Relaxed structures: Pnna BiNbO4(010) on P2/c YTaO4(001)

1 cell of BiNbO4(010) on 1 of YTaO4(001), with [001] along [100]; the film is strained by +2.6% and −4.4% in the plane and −0.2% along its normal. The learned potential PET-MAD placed the film on the substrate, for up to three pairs of terminations. DFT then relaxed up to 6 Å on each side of the interface, with the rest of the substrate held and the rest of the film rigid, and the same atoms of each slab alone.

The strained slab of Pnna BiNbO4(010) alone (8 Bi, 8 Nb and 32 O atoms), relaxed in r2SCAN+rVV10:
48
Lattice="5.1082 0 0 0 5.4317 0 0 0 35.84" pbc="T T F"
Bi 2.952 0.156 6.809
O 3.537 2.061 7.356
O 4.774 4.916 7.456
O 2.05 0.408 8.679
O 1.456 3.272 8.68
Nb 2.92 2.336 9.189
Nb 0.334 4.967 9.278
O 4.569 1.043 9.88
O 4.003 3.744 9.903
O 2.195 1.777 10.962
O 1.187 4.518 11.039
Bi 0.551 2.6 12.1
Bi 2.869 5.315 12.095
O 1.286 0.756 13.259
O 2.132 3.471 13.261
O 4.265 1.901 14.307
O 4.266 4.617 14.303
Nb 0.435 0.329 15.006
Nb 2.984 3.044 15.004
O 1.666 1.944 15.705
O 1.756 4.66 15.704
O 4.682 0.733 16.753
O 3.845 3.453 16.753
Bi 0.312 2.574 17.92
Bi 3.104 5.286 17.914
O 3.838 1.702 19.078
O 4.688 4.42 19.077
O 1.716 0.545 20.131
O 1.697 3.259 20.129
Nb 2.986 2.124 20.825
Nb 0.429 4.839 20.828
O 4.223 0.516 21.525
O 4.298 3.235 21.523
O 2.13 1.721 22.581
O 1.289 4.435 22.578
Bi 0.551 2.6 23.743
Bi 2.869 5.315 23.739
O 2.249 3.376 24.79
O 1.213 0.696 24.863
O 4.54 4.155 25.93
O 3.974 1.438 25.95
Nb 0.497 0.126 26.638
Nb 3.072 2.928 26.569
O 1.998 4.66 27.111
O 1.379 2.065 27.178
O 3.78 2.977 28.368
O 5.005 0.388 28.48
Bi 0.465 2.281 29.057
